Relaxed structures from a DFT study of these cases:
- a 2-atom Sn cluster on bare θ-TaN(0001), ending in Ta
- a single Sn adatom on bare θ-TaN(0001), ending in Ta
- a 3-atom Sn cluster on bare θ-TaN(0001), ending in Ta
- a 4-atom Sn cluster on bare θ-TaN(0001), ending in Ta

They can include metastable forms and reference structures, such as a clean host or a free molecule. Learned potentials proposed many of the starting structures, and made any amorphous part.

A slab (N36SnTa48), relaxed in PBEsol with the first 36 atoms held:
85
Lattice="10.1499 0 0 -5.0749 8.79 0 0 0 27.1" pbc="T T F"
Ta 0 0 2
Ta 5.075 0 2
Ta 2.537 1.465 2
Ta 7.612 1.465 2
Ta 0 2.93 2
Ta 5.075 2.93 2
Ta -2.538 4.395 2
Ta 2.537 4.395 2
Ta 0 5.86 2
Ta 5.075 5.86 2
Ta -2.538 7.325 2
Ta 2.537 7.325 2
N 3.383 0 3.44
N 8.458 0 3.44
N 0.846 1.465 3.44
N 5.921 1.465 3.44
N -1.692 2.93 3.44
N 3.383 2.93 3.44
N 0.846 4.395 3.44
N 5.921 4.395 3.44
N -1.692 5.86 3.44
N 3.383 5.86 3.44
N -4.229 7.325 3.44
N 0.846 7.325 3.44
Ta 0 0 4.88
Ta 5.075 0 4.88
Ta 2.537 1.465 4.88
Ta 7.612 1.465 4.88
Ta 0 2.93 4.88
Ta 5.075 2.93 4.88
Ta -2.538 4.395 4.88
Ta 2.537 4.395 4.88
Ta 0 5.86 4.88
Ta 5.075 5.86 4.88
Ta -2.538 7.325 4.88
Ta 2.537 7.325 4.88
N 3.383 0 6.316
N 8.458 0 6.316
N 0.846 1.465 6.316
N 5.92 1.465 6.316
N 3.382 2.932 6.316
N 8.457 2.928 6.316
N 0.845 4.395 6.316
N 5.92 4.395 6.316
N -1.692 5.86 6.316
N 3.383 5.86 6.316
N -4.227 7.325 6.316
N 0.846 7.325 6.318
Ta 0.001 0 7.756
Ta 5.074 0.001 7.759
Ta 2.537 1.466 7.756
Ta 7.612 1.465 7.759
Ta -0.001 2.929 7.756
Ta 5.074 2.931 7.756
Ta 2.537 4.395 7.759
Ta 7.612 4.394 7.756
Ta -0.001 5.859 7.759
Ta 5.076 5.86 7.756
Ta -2.537 7.325 7.759
Ta 2.539 7.325 7.759
N 3.375 0.004 9.158
N 8.465 0.005 9.158
N 0.846 1.465 9.16
N 5.922 1.474 9.158
N 3.378 2.938 9.166
N 8.453 2.922 9.166
N 0.846 4.386 9.158
N 5.92 4.395 9.16
N -1.7 5.856 9.158
N 3.391 5.855 9.158
N -4.219 7.325 9.166
N 0.845 7.325 9.181
Ta 5.062 0.022 10.614
Ta 7.597 1.439 10.629
Ta 2.536 1.489 10.616
Ta -0.019 2.917 10.615
Ta 5.056 2.942 10.614
Ta 2.522 4.422 10.629
Ta 7.61 4.372 10.615
Ta -0.013 5.839 10.613
Ta 5.096 5.87 10.616
Ta -2.507 7.325 10.629
Ta 2.563 7.325 10.614
Ta -5.054 8.78 10.615
Sn 0.848 7.326 12.932

A slab (N36SnTa48, net moment 6.9 μB), relaxed in r2SCAN+rVV10 with the first 36 atoms held:
85
Lattice="10.1499 0 0 -5.0749 8.79 0 0 0 27.1" pbc="T T F"
Ta 0 0 2
Ta 5.075 0 2
Ta 2.537 1.465 2
Ta 7.612 1.465 2
Ta 0 2.93 2
Ta 5.075 2.93 2
Ta -2.538 4.395 2
Ta 2.537 4.395 2
Ta 0 5.86 2
Ta 5.075 5.86 2
Ta -2.538 7.325 2
Ta 2.537 7.325 2
N 3.383 0 3.44
N 8.458 0 3.44
N 0.846 1.465 3.44
N 5.921 1.465 3.44
N -1.692 2.93 3.44
N 3.383 2.93 3.44
N 0.846 4.395 3.44
N 5.921 4.395 3.44
N -1.692 5.86 3.44
N 3.383 5.86 3.44
N -4.229 7.325 3.44
N 0.846 7.325 3.44
Ta 0 0 4.88
Ta 5.075 0 4.88
Ta 2.537 1.465 4.88
Ta 7.612 1.465 4.88
Ta 0 2.93 4.88
Ta 5.075 2.93 4.88
Ta -2.538 4.395 4.88
Ta 2.537 4.395 4.88
Ta 0 5.86 4.88
Ta 5.075 5.86 4.88
Ta -2.538 7.325 4.88
Ta 2.537 7.325 4.88
N 3.383 0 6.323
N 8.458 0 6.323
N 0.846 1.465 6.323
N 5.92 1.466 6.323
N 3.382 2.932 6.322
N 8.457 2.928 6.322
N 0.846 4.395 6.323
N 5.92 4.395 6.323
N -1.692 5.86 6.323
N 3.384 5.86 6.323
N -4.228 7.325 6.322
N 0.846 7.325 6.324
Ta 0.001 0 7.768
Ta 5.074 0.001 7.77
Ta 2.536 1.466 7.767
Ta 7.612 1.465 7.771
Ta -0.001 2.929 7.767
Ta 5.074 2.932 7.767
Ta 2.537 4.395 7.771
Ta 7.611 4.394 7.767
Ta -0.001 5.859 7.77
Ta 5.076 5.86 7.767
Ta -2.537 7.325 7.771
Ta 2.539 7.325 7.77
N 3.377 0.004 9.174
N 8.465 0.004 9.174
N 0.846 1.465 9.18
N 5.92 1.473 9.174
N 3.378 2.939 9.183
N 8.453 2.921 9.183
N 0.845 4.387 9.174
N 5.921 4.395 9.18
N -1.698 5.856 9.174
N 3.39 5.856 9.174
N -4.219 7.325 9.183
N 0.846 7.325 9.196
Ta 5.062 0.021 10.638
Ta 2.54 1.489 10.644
Ta -0.022 2.921 10.644
Ta 5.053 2.939 10.645
Ta 7.615 4.371 10.644
Ta -0.013 5.839 10.639
Ta 5.094 5.874 10.644
Ta 2.562 7.325 10.638
Ta -5.056 8.776 10.645
Ta 7.598 1.44 10.662
Ta 2.523 4.42 10.662
Ta -2.509 7.325 10.662
Sn 0.847 7.326 12.97

A slab (N36SnTa48), relaxed in RPBE with the first 36 atoms held:
85
Lattice="10.1499 0 0 -5.0749 8.79 0 0 0 27.1" pbc="T T F"
Ta 0 0 2
Ta 5.075 0 2
Ta 2.537 1.465 2
Ta 7.612 1.465 2
Ta 0 2.93 2
Ta 5.075 2.93 2
Ta -2.538 4.395 2
Ta 2.537 4.395 2
Ta 0 5.86 2
Ta 5.075 5.86 2
Ta -2.538 7.325 2
Ta 2.537 7.325 2
N 3.383 0 3.44
N 8.458 0 3.44
N 0.846 1.465 3.44
N 5.921 1.465 3.44
N -1.692 2.93 3.44
N 3.383 2.93 3.44
N 0.846 4.395 3.44
N 5.921 4.395 3.44
N -1.692 5.86 3.44
N 3.383 5.86 3.44
N -4.229 7.325 3.44
N 0.846 7.325 3.44
Ta 0 0 4.88
Ta 5.075 0 4.88
Ta 2.537 1.465 4.88
Ta 7.612 1.465 4.88
Ta 0 2.93 4.88
Ta 5.075 2.93 4.88
Ta -2.538 4.395 4.88
Ta 2.537 4.395 4.88
Ta 0 5.86 4.88
Ta 5.075 5.86 4.88
Ta -2.538 7.325 4.88
Ta 2.537 7.325 4.88
N 3.383 0 6.345
N 8.458 0 6.345
N 0.846 1.465 6.345
N 5.92 1.465 6.345
N 3.382 2.931 6.344
N 8.457 2.929 6.344
N 0.845 4.395 6.345
N 5.921 4.395 6.345
N -1.692 5.86 6.345
N 3.383 5.86 6.345
N -4.228 7.325 6.344
N 0.846 7.325 6.346
Ta 0.001 0 7.811
Ta 5.074 0.001 7.815
Ta 2.537 1.466 7.811
Ta 7.612 1.465 7.814
Ta -0.001 2.929 7.811
Ta 5.074 2.931 7.811
Ta 2.537 4.395 7.814
Ta 7.612 4.394 7.811
Ta -0.001 5.859 7.815
Ta 5.076 5.86 7.811
Ta -2.537 7.325 7.814
Ta 2.538 7.325 7.815
N 3.375 0.003 9.241
N 8.465 0.005 9.241
N 0.846 1.465 9.244
N 5.922 1.474 9.241
N 3.379 2.937 9.25
N 8.454 2.922 9.25
N 0.846 4.387 9.241
N 5.921 4.395 9.244
N -1.7 5.857 9.242
N 3.39 5.855 9.241
N -4.221 7.325 9.25
N 0.845 7.325 9.262
Ta 5.064 0.019 10.726
Ta 7.597 1.44 10.745
Ta 2.535 1.489 10.728
Ta -0.02 2.917 10.728
Ta 5.055 2.943 10.729
Ta 2.523 4.42 10.744
Ta 7.611 4.371 10.728
Ta -0.011 5.841 10.728
Ta 5.096 5.87 10.728
Ta -2.508 7.325 10.745
Ta 2.559 7.325 10.726
Ta -5.054 8.78 10.729
Sn 0.847 7.328 13.136

A slab (N36Sn2Ta48), relaxed in PBEsol with the first 36 atoms held:
86
Lattice="10.1499 0 0 -5.0749 8.79 0 0 0 27.1" pbc="T T F"
Ta 0 0 2
Ta 5.075 0 2
Ta 2.537 1.465 2
Ta 7.612 1.465 2
Ta 0 2.93 2
Ta 5.075 2.93 2
Ta -2.538 4.395 2
Ta 2.537 4.395 2
Ta 0 5.86 2
Ta 5.075 5.86 2
Ta -2.538 7.325 2
Ta 2.537 7.325 2
N 3.383 0 3.44
N 8.458 0 3.44
N 0.846 1.465 3.44
N 5.921 1.465 3.44
N -1.692 2.93 3.44
N 3.383 2.93 3.44
N 0.846 4.395 3.44
N 5.921 4.395 3.44
N -1.692 5.86 3.44
N 3.383 5.86 3.44
N -4.229 7.325 3.44
N 0.846 7.325 3.44
Ta 0 0 4.88
Ta 5.075 0 4.88
Ta 2.537 1.465 4.88
Ta 7.612 1.465 4.88
Ta 0 2.93 4.88
Ta 5.075 2.93 4.88
Ta -2.538 4.395 4.88
Ta 2.537 4.395 4.88
Ta 0 5.86 4.88
Ta 5.075 5.86 4.88
Ta -2.538 7.325 4.88
Ta 2.537 7.325 4.88
N 3.383 0.001 6.317
N 8.459 0.002 6.315
N 0.845 1.464 6.317
N 5.919 1.466 6.317
N 3.382 2.931 6.316
N 8.457 2.928 6.317
N 0.845 4.394 6.317
N 5.921 4.395 6.317
N -1.69 5.859 6.316
N 3.384 5.859 6.317
N -4.228 7.325 6.317
N 0.844 7.326 6.317
Ta 0.001 -0.001 7.757
Ta 5.072 0.002 7.759
Ta 2.534 1.466 7.756
Ta 7.611 1.466 7.757
Ta -0.001 2.929 7.757
Ta 5.073 2.932 7.757
Ta -2.535 4.393 7.756
Ta 2.537 4.396 7.76
Ta 0 5.861 7.76
Ta 5.078 5.859 7.759
Ta -2.535 7.324 7.757
Ta 2.538 7.326 7.753
N 8.467 0.015 9.148
N 3.369 0.002 9.16
N 0.843 1.458 9.168
N 5.914 1.478 9.165
N 3.376 2.934 9.167
N 8.453 2.924 9.168
N 0.842 4.389 9.157
N 5.929 4.385 9.16
N -1.685 5.856 9.167
N 3.39 5.853 9.171
N -4.214 7.326 9.165
N 0.837 7.328 9.171
Ta 5.058 0.033 10.619
Ta 2.515 1.47 10.614
Ta 7.589 1.455 10.628
Ta -0.012 2.909 10.623
Ta 5.058 2.952 10.625
Ta -2.522 4.379 10.614
Ta 2.518 4.395 10.625
Ta 0.01 5.843 10.625
Ta 5.112 5.862 10.619
Ta -2.51 7.322 10.625
Ta 2.557 7.36 10.576
Ta 5.078 8.764 10.628
Sn 3.588 6.136 12.999
Sn 0.982 7.639 12.999

A slab (N36Sn2Ta48, net moment 0.6 μB), relaxed in PBEsol with the first 36 atoms held:
86
Lattice="10.1499 0 0 -5.0749 8.79 0 0 0 27.1" pbc="T T F"
Ta 0 0 2
Ta 5.075 0 2
Ta 2.537 1.465 2
Ta 7.612 1.465 2
Ta 0 2.93 2
Ta 5.075 2.93 2
Ta -2.538 4.395 2
Ta 2.537 4.395 2
Ta 0 5.86 2
Ta 5.075 5.86 2
Ta -2.538 7.325 2
Ta 2.537 7.325 2
N 3.383 0 3.44
N 8.458 0 3.44
N 0.846 1.465 3.44
N 5.921 1.465 3.44
N -1.692 2.93 3.44
N 3.383 2.93 3.44
N 0.846 4.395 3.44
N 5.921 4.395 3.44
N -1.692 5.86 3.44
N 3.383 5.86 3.44
N -4.229 7.325 3.44
N 0.846 7.325 3.44
Ta 0 0 4.88
Ta 5.075 0 4.88
Ta 2.537 1.465 4.88
Ta 7.612 1.465 4.88
Ta 0 2.93 4.88
Ta 5.075 2.93 4.88
Ta -2.538 4.395 4.88
Ta 2.537 4.395 4.88
Ta 0 5.86 4.88
Ta 5.075 5.86 4.88
Ta -2.538 7.325 4.88
Ta 2.537 7.325 4.88
N 3.384 0 6.317
N 8.458 0.001 6.317
N 0.848 1.465 6.316
N 5.921 1.465 6.321
N 3.384 2.93 6.317
N 8.458 2.929 6.317
N 0.845 4.395 6.316
N 5.92 4.394 6.317
N -1.693 5.858 6.316
N 3.382 5.862 6.316
N -4.229 7.325 6.316
N 0.845 7.325 6.317
Ta 0.002 0.001 7.754
Ta 5.075 0.001 7.762
Ta 2.54 1.465 7.758
Ta 7.611 1.465 7.763
Ta 0.002 2.929 7.754
Ta 5.075 2.929 7.763
Ta 2.537 4.397 7.754
Ta 7.611 4.393 7.758
Ta -0.003 5.859 7.754
Ta 5.073 5.861 7.754
Ta -2.538 7.322 7.754
Ta 2.536 7.327 7.758
N 0.859 1.465 9.165
N 5.92 1.465 9.198
N -1.683 2.936 9.16
N 3.374 2.934 9.159
N 0.845 4.395 9.159
N 5.922 4.405 9.159
N -1.698 5.848 9.165
N 3.376 5.871 9.165
N -4.229 7.325 9.159
N 0.846 7.314 9.159
N -1.702 8.785 9.159
N 3.392 8.784 9.16
Ta 0.021 0.008 10.614
Ta 2.558 1.464 10.625
Ta 7.672 1.465 10.618
Ta 0.021 2.922 10.614
Ta 5.045 2.983 10.618
Ta 2.534 4.417 10.614
Ta 7.602 4.377 10.625
Ta -0.018 5.846 10.614
Ta 5.057 5.874 10.614
Ta -2.542 7.303 10.614
Ta 2.526 7.343 10.625
Ta -0.03 8.737 10.616
Sn 5.91 1.456 12.859
Sn 6.037 1.601 15.528

A slab (N36Sn2Ta48, net moment 5.2 μB), relaxed in r2SCAN+rVV10 with the first 36 atoms held:
86
Lattice="10.1499 0 0 -5.0749 8.79 0 0 0 27.1" pbc="T T F"
Ta 0 0 2
Ta 5.075 0 2
Ta 2.537 1.465 2
Ta 7.612 1.465 2
Ta 0 2.93 2
Ta 5.075 2.93 2
Ta -2.538 4.395 2
Ta 2.537 4.395 2
Ta 0 5.86 2
Ta 5.075 5.86 2
Ta -2.538 7.325 2
Ta 2.537 7.325 2
N 3.383 0 3.44
N 8.458 0 3.44
N 0.846 1.465 3.44
N 5.921 1.465 3.44
N -1.692 2.93 3.44
N 3.383 2.93 3.44
N 0.846 4.395 3.44
N 5.921 4.395 3.44
N -1.692 5.86 3.44
N 3.383 5.86 3.44
N -4.229 7.325 3.44
N 0.846 7.325 3.44
Ta 0 0 4.88
Ta 5.075 0 4.88
Ta 2.537 1.465 4.88
Ta 7.612 1.465 4.88
Ta 0 2.93 4.88
Ta 5.075 2.93 4.88
Ta -2.538 4.395 4.88
Ta 2.537 4.395 4.88
Ta 0 5.86 4.88
Ta 5.075 5.86 4.88
Ta -2.538 7.325 4.88
Ta 2.537 7.325 4.88
N 3.382 0.001 6.323
N 8.459 0.002 6.321
N 0.845 1.464 6.323
N 5.92 1.466 6.323
N 3.382 2.931 6.323
N 8.458 2.929 6.323
N 0.845 4.394 6.324
N 5.922 4.395 6.323
N -1.69 5.859 6.323
N 3.385 5.859 6.322
N -4.228 7.325 6.323
N 0.844 7.326 6.322
Ta 0.001 0 7.768
Ta 5.071 0.002 7.769
Ta 2.534 1.467 7.768
Ta 7.612 1.466 7.768
Ta -0.001 2.929 7.77
Ta 5.073 2.931 7.769
Ta -2.534 4.393 7.768
Ta 2.537 4.396 7.772
Ta 0.001 5.861 7.772
Ta 5.079 5.858 7.769
Ta -2.536 7.324 7.769
Ta 2.538 7.326 7.762
N 3.368 0.004 9.176
N 8.465 0.011 9.162
N 0.842 1.46 9.186
N 5.915 1.474 9.181
N 3.376 2.936 9.185
N 8.455 2.925 9.186
N 0.844 4.393 9.179
N 5.932 4.384 9.176
N -1.683 5.856 9.185
N 3.392 5.852 9.184
N -4.218 7.324 9.181
N 0.834 7.329 9.184
Ta 5.048 0.032 10.647
Ta 2.51 1.478 10.646
Ta -2.513 4.378 10.646
Ta 5.115 5.853 10.647
Ta 2.552 7.35 10.594
Ta 7.588 1.445 10.657
Ta -0.009 2.914 10.656
Ta 5.064 2.949 10.654
Ta 2.526 4.396 10.656
Ta 0.007 5.851 10.656
Ta -2.515 7.325 10.654
Ta 5.07 8.759 10.657
Sn 3.671 6.278 13.036
Sn 1.063 7.783 13.036

A slab (N36Sn2Ta48), relaxed in RPBE with the first 36 atoms held:
86
Lattice="10.1499 0 0 -5.0749 8.79 0 0 0 27.1" pbc="T T F"
Ta 0 0 2
Ta 5.075 0 2
Ta 2.537 1.465 2
Ta 7.612 1.465 2
Ta 0 2.93 2
Ta 5.075 2.93 2
Ta -2.538 4.395 2
Ta 2.537 4.395 2
Ta 0 5.86 2
Ta 5.075 5.86 2
Ta -2.538 7.325 2
Ta 2.537 7.325 2
N 3.383 0 3.44
N 8.458 0 3.44
N 0.846 1.465 3.44
N 5.921 1.465 3.44
N -1.692 2.93 3.44
N 3.383 2.93 3.44
N 0.846 4.395 3.44
N 5.921 4.395 3.44
N -1.692 5.86 3.44
N 3.383 5.86 3.44
N -4.229 7.325 3.44
N 0.846 7.325 3.44
Ta 0 0 4.88
Ta 5.075 0 4.88
Ta 2.537 1.465 4.88
Ta 7.612 1.465 4.88
Ta 0 2.93 4.88
Ta 5.075 2.93 4.88
Ta -2.538 4.395 4.88
Ta 2.537 4.395 4.88
Ta 0 5.86 4.88
Ta 5.075 5.86 4.88
Ta -2.538 7.325 4.88
Ta 2.537 7.325 4.88
N 3.383 0.001 6.345
N 8.459 0.001 6.344
N 0.845 1.464 6.345
N 5.92 1.466 6.345
N 3.382 2.931 6.345
N 8.458 2.929 6.345
N 0.845 4.394 6.346
N 5.921 4.395 6.345
N -1.69 5.859 6.345
N 3.384 5.86 6.345
N -4.228 7.325 6.345
N 0.845 7.326 6.345
Ta 0.001 0 7.812
Ta 5.072 0.002 7.812
Ta 2.534 1.467 7.811
Ta 7.612 1.466 7.812
Ta -0.001 2.929 7.813
Ta 5.073 2.931 7.812
Ta -2.535 4.393 7.811
Ta 2.537 4.396 7.816
Ta 0.001 5.861 7.816
Ta 5.078 5.858 7.812
Ta -2.536 7.324 7.812
Ta 2.537 7.325 7.809
N 3.368 0.002 9.242
N 8.464 0.011 9.235
N 5.915 1.476 9.247
N 0.843 4.39 9.247
N 5.93 4.384 9.242
N -4.217 7.325 9.247
N 0.843 1.46 9.253
N 3.377 2.935 9.252
N 8.455 2.925 9.253
N -1.684 5.857 9.252
N 3.39 5.853 9.253
N 0.836 7.327 9.252
Ta 5.053 0.03 10.726
Ta 2.514 1.474 10.728
Ta 7.59 1.451 10.743
Ta -0.009 2.914 10.736
Ta 5.064 2.948 10.737
Ta -2.518 4.38 10.728
Ta 2.525 4.396 10.742
Ta 0.007 5.85 10.742
Ta 5.112 5.856 10.727
Ta -2.517 7.324 10.737
Ta 2.552 7.35 10.696
Ta 5.073 8.764 10.743
Sn 3.687 6.241 13.196
Sn 1.021 7.788 13.196

A slab (N36Sn2Ta48, net moment 5.2 μB), relaxed in r2SCAN+rVV10 with the first 36 atoms held:
86
Lattice="10.1499 0 0 -5.0749 8.79 0 0 0 27.1" pbc="T T F"
Ta 0 0 2
Ta 5.075 0 2
Ta 2.537 1.465 2
Ta 7.612 1.465 2
Ta 0 2.93 2
Ta 5.075 2.93 2
Ta -2.538 4.395 2
Ta 2.537 4.395 2
Ta 0 5.86 2
Ta 5.075 5.86 2
Ta -2.538 7.325 2
Ta 2.537 7.325 2
N 3.383 0 3.44
N 8.458 0 3.44
N 0.846 1.465 3.44
N 5.921 1.465 3.44
N -1.692 2.93 3.44
N 3.383 2.93 3.44
N 0.846 4.395 3.44
N 5.921 4.395 3.44
N -1.692 5.86 3.44
N 3.383 5.86 3.44
N -4.229 7.325 3.44
N 0.846 7.325 3.44
Ta 0 0 4.88
Ta 5.075 0 4.88
Ta 2.537 1.465 4.88
Ta 7.612 1.465 4.88
Ta 0 2.93 4.88
Ta 5.075 2.93 4.88
Ta -2.538 4.395 4.88
Ta 2.537 4.395 4.88
Ta 0 5.86 4.88
Ta 5.075 5.86 4.88
Ta -2.538 7.325 4.88
Ta 2.537 7.325 4.88
N 3.383 0 6.322
N 8.458 0 6.323
N 0.848 1.465 6.322
N 5.921 1.465 6.326
N -1.692 2.93 6.323
N 3.383 2.93 6.323
N 0.845 4.395 6.322
N 5.92 4.395 6.323
N -1.693 5.858 6.322
N 3.382 5.862 6.322
N -4.229 7.325 6.322
N 0.845 7.325 6.323
Ta 0.002 0 7.766
Ta 5.075 0 7.773
Ta 2.539 1.465 7.769
Ta 7.612 1.465 7.774
Ta 0.002 2.929 7.767
Ta 5.075 2.929 7.773
Ta 2.537 4.397 7.766
Ta 7.611 4.393 7.769
Ta -0.002 5.858 7.766
Ta 5.073 5.862 7.767
Ta -2.538 7.323 7.766
Ta 2.536 7.327 7.769
N 0.857 1.465 9.182
N 5.921 1.465 9.21
N -1.683 2.935 9.175
N 3.375 2.934 9.175
N 0.846 4.395 9.178
N 5.921 4.405 9.175
N -1.698 5.85 9.181
N 3.377 5.87 9.182
N -4.229 7.326 9.178
N 0.845 7.314 9.174
N -1.701 8.784 9.174
N 3.391 8.785 9.176
Ta 0.019 0.014 10.644
Ta 7.668 1.466 10.645
Ta 0.019 2.916 10.644
Ta 5.048 2.978 10.645
Ta 2.54 4.418 10.644
Ta -0.021 5.849 10.643
Ta 5.053 5.869 10.644
Ta -2.537 7.302 10.643
Ta -0.029 8.74 10.64
Ta 2.563 1.464 10.656
Ta 7.6 4.374 10.656
Ta 2.524 7.347 10.656
Sn 5.899 1.438 12.901
Sn 6.049 1.603 15.588

A slab (N36Sn2Ta48), relaxed in RPBE with the first 36 atoms held:
86
Lattice="10.1499 0 0 -5.0749 8.79 0 0 0 27.1" pbc="T T F"
Ta 0 0 2
Ta 5.075 0 2
Ta 2.537 1.465 2
Ta 7.612 1.465 2
Ta 0 2.93 2
Ta 5.075 2.93 2
Ta -2.538 4.395 2
Ta 2.537 4.395 2
Ta 0 5.86 2
Ta 5.075 5.86 2
Ta -2.538 7.325 2
Ta 2.537 7.325 2
N 3.383 0 3.44
N 8.458 0 3.44
N 0.846 1.465 3.44
N 5.921 1.465 3.44
N -1.692 2.93 3.44
N 3.383 2.93 3.44
N 0.846 4.395 3.44
N 5.921 4.395 3.44
N -1.692 5.86 3.44
N 3.383 5.86 3.44
N -4.229 7.325 3.44
N 0.846 7.325 3.44
Ta 0 0 4.88
Ta 5.075 0 4.88
Ta 2.537 1.465 4.88
Ta 7.612 1.465 4.88
Ta 0 2.93 4.88
Ta 5.075 2.93 4.88
Ta -2.538 4.395 4.88
Ta 2.537 4.395 4.88
Ta 0 5.86 4.88
Ta 5.075 5.86 4.88
Ta -2.538 7.325 4.88
Ta 2.537 7.325 4.88
N 8.458 0.001 6.346
N 0.848 1.465 6.345
N 5.92 1.465 6.347
N -1.69 2.93 6.345
N 3.383 2.929 6.346
N 0.846 4.395 6.346
N 5.921 4.395 6.344
N -1.693 5.859 6.345
N 3.38 5.862 6.344
N -4.228 7.325 6.345
N 0.845 7.325 6.346
N -1.693 8.789 6.347
Ta 0.001 -0.001 7.809
Ta 5.073 0 7.816
Ta 2.539 1.464 7.816
Ta 7.612 1.465 7.813
Ta 0.003 2.93 7.809
Ta 5.074 2.93 7.816
Ta -2.538 4.394 7.811
Ta 2.537 4.395 7.811
Ta -0.001 5.859 7.811
Ta 5.073 5.861 7.805
Ta -2.538 7.325 7.815
Ta 2.535 7.327 7.814
N -1.675 2.925 9.235
N 3.379 2.932 9.25
N 5.917 4.397 9.246
N 3.361 5.869 9.242
N -4.229 7.329 9.245
N 0.845 7.319 9.249
N 3.388 8.789 9.246
N 0.854 1.463 9.253
N 5.918 1.467 9.266
N 0.849 4.395 9.25
N -1.692 5.853 9.253
N -1.696 8.787 9.254
Ta 0.018 0.011 10.725
Ta 7.648 1.478 10.726
Ta 0.029 2.909 10.733
Ta 5.056 2.957 10.736
Ta 2.535 4.422 10.737
Ta 7.619 4.354 10.729
Ta -0.01 5.853 10.727
Ta 5.03 5.876 10.697
Ta -2.538 7.289 10.75
Ta -0.021 8.785 10.734
Ta 2.575 1.458 10.75
Ta 2.514 7.354 10.751
Sn 5.981 1.453 13.163
Sn 6.421 5.537 13.197

A slab (N36Sn3Ta48), relaxed in PBEsol with the first 36 atoms held:
87
Lattice="10.1499 0 0 -5.0749 8.79 0 0 0 27.1" pbc="T T F"
Ta 0 0 2
Ta 5.075 0 2
Ta 2.537 1.465 2
Ta 7.612 1.465 2
Ta 0 2.93 2
Ta 5.075 2.93 2
Ta -2.538 4.395 2
Ta 2.537 4.395 2
Ta 0 5.86 2
Ta 5.075 5.86 2
Ta -2.538 7.325 2
Ta 2.537 7.325 2
N 3.383 0 3.44
N 8.458 0 3.44
N 0.846 1.465 3.44
N 5.921 1.465 3.44
N -1.692 2.93 3.44
N 3.383 2.93 3.44
N 0.846 4.395 3.44
N 5.921 4.395 3.44
N -1.692 5.86 3.44
N 3.383 5.86 3.44
N -4.229 7.325 3.44
N 0.846 7.325 3.44
Ta 0 0 4.88
Ta 5.075 0 4.88
Ta 2.537 1.465 4.88
Ta 7.612 1.465 4.88
Ta 0 2.93 4.88
Ta 5.075 2.93 4.88
Ta -2.538 4.395 4.88
Ta 2.537 4.395 4.88
Ta 0 5.86 4.88
Ta 5.075 5.86 4.88
Ta -2.538 7.325 4.88
Ta 2.537 7.325 4.88
N 3.384 0.001 6.318
N 8.458 -0.001 6.319
N 0.846 1.465 6.319
N 5.922 1.465 6.316
N -1.692 2.931 6.319
N 3.384 2.929 6.318
N 0.845 4.394 6.316
N 5.921 4.396 6.318
N -1.693 5.861 6.318
N 3.382 5.86 6.318
N -4.23 7.326 6.316
N 0.846 7.324 6.318
Ta 0 -0.001 7.76
Ta 2.539 1.465 7.76
Ta 7.611 1.465 7.76
Ta 0 2.931 7.76
Ta 5.078 2.931 7.754
Ta -2.539 4.397 7.76
Ta 2.537 4.392 7.754
Ta -0.003 5.859 7.754
Ta 5.072 5.862 7.754
Ta -2.538 7.328 7.754
Ta 2.536 7.323 7.76
Ta 0.002 8.789 7.754
N 0.853 1.465 9.17
N 5.914 1.465 9.16
N -1.695 2.936 9.17
N 3.397 2.936 9.162
N 0.849 4.401 9.16
N 5.91 4.404 9.162
N 3.381 5.846 9.162
N -1.694 5.875 9.162
N -4.226 7.32 9.16
N 0.834 7.316 9.162
N -1.678 8.785 9.162
N 3.379 8.784 9.17
Ta 2.582 1.465 10.624
Ta 7.589 1.465 10.61
Ta 5.091 2.943 10.619
Ta 0.012 2.95 10.61
Ta -2.56 4.434 10.624
Ta 2.541 4.375 10.619
Ta -0.02 5.853 10.619
Ta 5.055 5.867 10.619
Ta -2.534 7.346 10.619
Ta 2.515 7.287 10.624
Ta -5.064 8.77 10.61
Ta 0.016 8.777 10.619
Sn 0.957 1.463 13.015
Sn 8.403 3.02 13.015
Sn 3.326 8.694 13.015
